Relaxed structures: Fm-3m TbN(100) on Pm-3m SrTiO3(100)

5 cells of TbN(100) on 4 of SrTiO3(100), with [031] along [010]; the film is strained by +0.4% and +0.4% in the plane and +0.0% along its normal. The learned potential PET-MAD placed the film on the substrate, for up to three pairs of terminations. DFT then relaxed up to 6 Å on each side of the interface, with the rest of the substrate held and the rest of the film rigid, and the same atoms of each slab alone.

The interface (45 N, 60 O, 20 Sr, 45 Tb and 20 Ti atoms), relaxed in r2SCAN+rVV10:
190
Lattice="7.804 0 0 0 7.804 0 0 0 53.76" pbc="T T F"
O 1.948 1.948 7.211
O 5.85 1.948 7.211
O 1.948 5.85 7.211
O 5.85 5.85 7.211
Sr 0.004 0.002 7.42
Sr 3.906 0.002 7.42
Sr 0.004 3.904 7.42
Sr 3.906 3.904 7.42
Ti 1.952 1.952 9.112
Ti 5.854 1.952 9.112
Ti 1.952 5.854 9.112
Ti 5.854 5.854 9.112
O 3.901 1.949 9.157
O 7.803 1.949 9.157
O 1.95 3.9 9.156
O 5.852 3.9 9.156
O 3.901 5.851 9.157
O 7.803 5.851 9.157
O 1.95 7.802 9.156
O 5.852 7.802 9.156
O 1.95 1.949 11.123
O 5.852 1.949 11.123
O 1.95 5.851 11.123
O 5.852 5.851 11.123
Sr 0.002 0.001 11.165
Sr 3.904 0.001 11.165
Sr 0.002 3.903 11.165
Sr 3.904 3.903 11.165
O 1.951 0 13.058
O 5.853 0 13.058
O 0 1.951 13.058
Ti 1.951 1.951 13.058
O 3.902 1.951 13.058
Ti 5.853 1.951 13.058
O 1.951 3.902 13.058
O 5.853 3.902 13.058
O 0 5.853 13.058
Ti 1.951 5.853 13.058
O 3.902 5.853 13.058
Ti 5.853 5.853 13.058
Sr 0 0 15.009
Sr 3.902 0 15.009
O 1.951 1.951 15.009
O 5.853 1.951 15.009
Sr 0 3.902 15.009
Sr 3.902 3.902 15.009
O 1.951 5.853 15.009
O 5.853 5.853 15.009
O 1.951 0 16.96
O 5.853 0 16.96
O 0 1.951 16.96
Ti 1.951 1.951 16.96
O 3.902 1.951 16.96
Ti 5.853 1.951 16.96
O 1.951 3.902 16.96
O 5.853 3.902 16.96
O 0 5.853 16.96
Ti 1.951 5.853 16.96
O 3.902 5.853 16.96
Ti 5.853 5.853 16.96
Sr 0 0 18.911
Sr 3.902 0 18.911
O 1.951 1.951 18.911
O 5.853 1.951 18.911
Sr 0 3.902 18.911
Sr 3.902 3.902 18.911
O 1.951 5.853 18.911
O 5.853 5.853 18.911
O 7.783 1.961 20.819
O 1.986 3.885 20.805
O 5.829 3.936 20.847
O 0.027 5.838 20.842
Ti 1.923 5.845 20.826
Ti 5.848 5.842 20.825
O 5.876 0.011 20.875
O 3.882 1.931 20.887
Ti 1.939 1.978 20.896
Ti 5.872 1.96 20.896
O 3.93 5.872 20.892
O 1.935 7.765 20.909
Sr 3.905 3.828 22.749
Sr 3.913 0.055 22.75
Sr 7.801 0.076 22.755
O 1.79 1.939 22.8
O 5.829 2.071 22.804
O 2.014 5.628 22.81
O 6.013 5.926 22.819
Sr 7.796 3.829 23.011
O 3.734 1.856 24.623
Ti 2.221 5.665 24.63
Ti 6.05 6.124 24.642
O 2.032 7.623 24.59
O 5.712 0.133 24.724
O 4.046 5.968 24.717
O 5.793 4.055 24.837
O 0.11 5.928 24.841
Ti 1.756 1.611 24.901
O 7.683 1.875 24.89
Ti 5.519 2.177 24.92
O 2.023 3.82 24.89
Tb 4.02 7.738 26.562
N 1.806 1.2 26.876
N 5.136 2.237 26.887
Tb 2.406 3.442 27.149
Tb 0.664 6.246 27.127
Tb 7.341 1.665 27.197
Tb 5.636 4.566 27.166
N 2.902 5.689 27.168
N 6.178 6.778 27.175
N 0.105 3.977 27.39
N 2.49 3.195 29.549
Tb 3.216 5.601 29.522
Tb 6.291 7.086 29.524
N 3.981 0.088 29.618
Tb 1.724 0.846 29.565
N 7.155 1.594 29.559
Tb 4.78 2.359 29.567
Tb 0.1 3.973 29.648
N 5.515 4.674 29.57
N 0.832 6.375 29.569
Tb 3.998 0.064 32.014
N 1.657 0.845 32.014
Tb 7.119 1.625 32.014
N 4.778 2.405 32.014
Tb 2.437 3.186 32.014
N 0.096 3.966 32.014
Tb 5.559 4.746 32.014
N 3.217 5.527 32.014
Tb 0.876 6.307 32.014
N 6.339 7.088 32.014
N 3.998 0.064 34.473
Tb 1.657 0.845 34.473
N 7.119 1.625 34.473
Tb 4.778 2.405 34.473
N 2.437 3.186 34.473
Tb 0.096 3.966 34.473
N 5.559 4.746 34.473
Tb 3.217 5.527 34.473
N 0.876 6.307 34.473
Tb 6.339 7.088 34.473
Tb 3.998 0.064 36.931
N 1.657 0.845 36.931
Tb 7.119 1.625 36.931
N 4.778 2.405 36.931
Tb 2.437 3.186 36.931
N 0.096 3.966 36.931
Tb 5.559 4.746 36.931
N 3.217 5.527 36.931
Tb 0.876 6.307 36.931
N 6.339 7.088 36.931
N 3.998 0.064 39.39
Tb 1.657 0.845 39.39
N 7.119 1.625 39.39
Tb 4.778 2.405 39.39
N 2.437 3.186 39.39
Tb 0.096 3.966 39.39
N 5.559 4.746 39.39
Tb 3.217 5.527 39.39
N 0.876 6.307 39.39
Tb 6.339 7.088 39.39
Tb 3.998 0.064 41.848
N 1.657 0.845 41.848
Tb 7.119 1.625 41.848
N 4.778 2.405 41.848
Tb 2.437 3.186 41.848
N 0.096 3.966 41.848
Tb 5.559 4.746 41.848
N 3.217 5.527 41.848
Tb 0.876 6.307 41.848
N 6.339 7.088 41.848
N 3.994 0.062 44.302
Tb 1.659 0.844 44.286
N 7.116 1.623 44.302
Tb 4.781 2.405 44.286
N 2.433 3.184 44.302
Tb 0.099 3.965 44.286
N 5.555 4.745 44.302
Tb 3.22 5.526 44.286
N 0.873 6.305 44.302
Tb 6.342 7.087 44.286
N 1.653 0.84 46.621
N 4.775 2.401 46.621
N 0.092 3.962 46.621
N 3.214 5.522 46.621
N 6.336 7.083 46.621
Tb 3.997 0.06 46.652
Tb 7.119 1.621 46.652
Tb 2.436 3.181 46.652
Tb 5.558 4.742 46.652
Tb 0.876 6.303 46.652

The strained slab of Fm-3m TbN(100) alone (45 N and 45 Tb atoms), relaxed in r2SCAN+rVV10:
90
Lattice="7.804 0 0 0 7.804 0 0 0 33.6" pbc="T T F"
Tb 3.986 0.025 7.044
Tb 7.108 1.586 7.044
Tb 2.425 3.146 7.044
Tb 5.547 4.708 7.044
Tb 0.865 6.268 7.044
N 1.642 0.808 7.097
N 4.764 2.368 7.097
N 0.082 3.929 7.097
N 3.203 5.49 7.097
N 6.324 7.051 7.097
N 3.986 0.026 9.405
Tb 1.645 0.806 9.43
N 7.107 1.587 9.405
Tb 4.766 2.366 9.43
N 2.425 3.148 9.405
Tb 0.084 3.927 9.43
N 5.546 4.709 9.405
Tb 3.206 5.488 9.43
N 0.864 6.269 9.405
Tb 6.327 7.049 9.43
Tb 3.986 0.026 11.885
N 1.645 0.807 11.885
Tb 7.108 1.587 11.885
N 4.766 2.368 11.885
Tb 2.425 3.148 11.885
N 0.084 3.928 11.885
Tb 5.547 4.709 11.885
N 3.206 5.489 11.885
Tb 0.864 6.27 11.885
N 6.327 7.05 11.885
N 3.986 0.026 14.343
Tb 1.645 0.807 14.343
N 7.108 1.587 14.343
Tb 4.766 2.368 14.343
N 2.425 3.148 14.343
Tb 0.084 3.928 14.343
N 5.547 4.709 14.343
Tb 3.206 5.489 14.343
N 0.864 6.27 14.343
Tb 6.327 7.05 14.343
Tb 3.986 0.026 16.802
N 1.645 0.807 16.802
Tb 7.108 1.587 16.802
N 4.766 2.368 16.802
Tb 2.425 3.148 16.802
N 0.084 3.928 16.802
Tb 5.547 4.709 16.802
N 3.206 5.489 16.802
Tb 0.864 6.27 16.802
N 6.327 7.05 16.802
N 3.986 0.026 19.26
Tb 1.645 0.807 19.26
N 7.108 1.587 19.26
Tb 4.766 2.368 19.26
N 2.425 3.148 19.26
Tb 0.084 3.928 19.26
N 5.547 4.709 19.26
Tb 3.206 5.489 19.26
N 0.864 6.27 19.26
Tb 6.327 7.05 19.26
Tb 3.986 0.026 21.718
N 1.645 0.807 21.718
Tb 7.108 1.587 21.718
N 4.766 2.368 21.718
Tb 2.425 3.148 21.718
N 0.084 3.928 21.718
Tb 5.547 4.709 21.718
N 3.206 5.489 21.718
Tb 0.864 6.27 21.718
N 6.327 7.05 21.718
N 3.982 0.025 24.173
Tb 1.648 0.806 24.156
N 7.104 1.585 24.173
Tb 4.769 2.367 24.156
N 2.422 3.146 24.173
Tb 0.087 3.928 24.156
N 5.543 4.707 24.173
Tb 3.208 5.489 24.156
N 0.861 6.268 24.173
Tb 6.33 7.049 24.156
Tb 3.986 0.022 26.522
N 1.641 0.802 26.491
Tb 7.107 1.583 26.522
N 4.763 2.363 26.491
Tb 2.425 3.144 26.522
N 0.081 3.924 26.491
Tb 5.546 4.704 26.522
N 3.202 5.485 26.491
Tb 0.864 6.265 26.522
N 6.324 7.046 26.491

The interface (45 N, 60 O, 20 Sr, 45 Tb and 20 Ti atoms), relaxed in r2SCAN+rVV10:
190
Lattice="7.804 0 0 0 7.804 0 0 0 53.76" pbc="T T F"
O 1.989 0.035 7.083
O 5.891 0.035 7.083
O 0.046 1.979 7.09
O 3.948 1.979 7.09
O 1.989 3.937 7.083
O 5.891 3.937 7.083
O 0.046 5.881 7.09
O 3.948 5.881 7.09
Ti 1.89 1.905 7.177
Ti 5.792 1.905 7.177
Ti 1.89 5.806 7.177
Ti 5.792 5.806 7.177
Sr 3.867 3.886 8.918
Sr 7.769 3.886 8.918
Sr 3.867 7.787 8.918
Sr 7.769 7.787 8.918
O 1.97 1.957 9.018
O 5.872 1.957 9.018
O 1.97 5.859 9.018
O 5.872 5.859 9.018
O 1.979 0.001 10.969
O 5.881 0.001 10.969
Ti 1.908 1.948 10.986
Ti 5.81 1.948 10.986
O 0.022 1.952 10.968
O 3.924 1.952 10.968
O 1.979 3.902 10.969
O 5.881 3.902 10.969
Ti 1.908 5.85 10.986
Ti 5.81 5.85 10.986
O 0.022 5.854 10.968
O 3.924 5.854 10.968
Sr 0 0 12.907
Sr 3.902 0 12.907
O 1.951 1.951 12.907
O 5.853 1.951 12.907
Sr 0 3.902 12.907
Sr 3.902 3.902 12.907
O 1.951 5.853 12.907
O 5.853 5.853 12.907
O 1.951 0 14.858
O 5.853 0 14.858
O 0 1.951 14.858
Ti 1.951 1.951 14.858
O 3.902 1.951 14.858
Ti 5.853 1.951 14.858
O 1.951 3.902 14.858
O 5.853 3.902 14.858
O 0 5.853 14.858
Ti 1.951 5.853 14.858
O 3.902 5.853 14.858
Ti 5.853 5.853 14.858
Sr 0 0 16.809
Sr 3.902 0 16.809
O 1.951 1.951 16.809
O 5.853 1.951 16.809
Sr 0 3.902 16.809
Sr 3.902 3.902 16.809
O 1.951 5.853 16.809
O 5.853 5.853 16.809
O 1.951 0 18.76
O 5.853 0 18.76
O 0 1.951 18.76
Ti 1.951 1.951 18.76
O 3.902 1.951 18.76
Ti 5.853 1.951 18.76
O 1.951 3.902 18.76
O 5.853 3.902 18.76
O 0 5.853 18.76
Ti 1.951 5.853 18.76
O 3.902 5.853 18.76
Ti 5.853 5.853 18.76
Sr 3.899 0.008 20.656
Sr 7.803 0.013 20.663
O 1.962 1.887 20.696
O 5.915 1.972 20.694
Sr 3.896 3.884 20.664
Sr 7.798 3.885 20.653
O 1.891 5.856 20.71
O 5.854 5.908 20.708
O 3.942 1.934 22.564
O 1.923 3.864 22.565
O 5.856 3.954 22.593
O 3.857 5.86 22.583
O 5.852 0.034 22.689
O 0.039 1.926 22.705
Ti 1.966 1.937 22.711
Ti 5.833 1.962 22.704
Ti 1.932 5.808 22.683
Ti 5.808 5.845 22.679
O 7.764 5.857 22.738
O 1.913 7.755 22.735
Sr 0.051 3.877 24.356
Sr 3.956 3.91 24.427
Sr 3.784 7.735 24.385
Sr 7.678 7.764 24.363
O 2.232 1.95 24.586
O 5.924 2.198 24.583
O 1.958 5.583 24.636
O 5.616 5.96 24.633
Tb 1.818 4.974 27.104
Tb 5.096 6.333 27.127
Tb 3.231 1.734 27.205
Tb 6.435 3.103 27.229
N 4.128 4.014 27.172
N 5.76 0.814 27.32
N 0.926 2.506 27.311
N 7.352 5.631 27.279
N 2.624 7.244 27.258
Tb 0.265 0.162 27.456
Tb 5.664 0.901 29.648
N 3.345 1.717 29.591
Tb 1.032 2.539 29.646
N 6.461 3.242 29.599
Tb 4.137 4.055 29.592
N 1.825 4.848 29.621
Tb 7.274 5.563 29.636
N 4.947 6.352 29.62
Tb 2.638 7.143 29.63
N 0.255 0.137 29.66
Tb 0.247 0.138 32.085
N 5.71 0.918 32.085
Tb 3.369 1.699 32.085
N 1.027 2.479 32.085
Tb 6.49 3.26 32.085
N 4.149 4.04 32.085
Tb 1.808 4.821 32.085
N 7.27 5.601 32.085
Tb 4.929 6.381 32.085
N 2.588 7.162 32.085
N 0.247 0.138 34.543
Tb 5.71 0.918 34.543
N 3.369 1.699 34.543
Tb 1.027 2.479 34.543
N 6.49 3.26 34.543
Tb 4.149 4.04 34.543
N 1.808 4.821 34.543
Tb 7.27 5.601 34.543
N 4.929 6.381 34.543
Tb 2.588 7.162 34.543
Tb 0.247 0.138 37.002
N 5.71 0.918 37.002
Tb 3.369 1.699 37.002
N 1.027 2.479 37.002
Tb 6.49 3.26 37.002
N 4.149 4.04 37.002
Tb 1.808 4.821 37.002
N 7.27 5.601 37.002
Tb 4.929 6.381 37.002
N 2.588 7.162 37.002
N 0.247 0.138 39.46
Tb 5.71 0.918 39.46
N 3.369 1.699 39.46
Tb 1.027 2.479 39.46
N 6.49 3.26 39.46
Tb 4.149 4.04 39.46
N 1.808 4.821 39.46
Tb 7.27 5.601 39.46
N 4.929 6.381 39.46
Tb 2.588 7.162 39.46
Tb 0.247 0.138 41.919
N 5.71 0.918 41.919
Tb 3.369 1.699 41.919
N 1.027 2.479 41.919
Tb 6.49 3.26 41.919
N 4.149 4.04 41.919
Tb 1.808 4.821 41.919
N 7.27 5.601 41.919
Tb 4.929 6.381 41.919
N 2.588 7.162 41.919
N 0.243 0.136 44.373
Tb 5.712 0.918 44.357
N 3.365 1.697 44.373
Tb 1.03 2.479 44.357
N 6.487 3.258 44.373
Tb 4.152 4.039 44.357
N 1.804 4.819 44.373
Tb 7.273 5.6 44.357
N 4.926 6.38 44.373
Tb 2.591 7.161 44.357
Tb 0.246 0.134 46.722
N 5.706 0.914 46.692
Tb 3.368 1.694 46.722
N 1.024 2.475 46.692
Tb 6.49 3.255 46.722
N 4.146 4.036 46.692
Tb 1.807 4.816 46.722
N 7.267 5.596 46.692
Tb 4.929 6.377 46.722
N 2.585 7.157 46.692
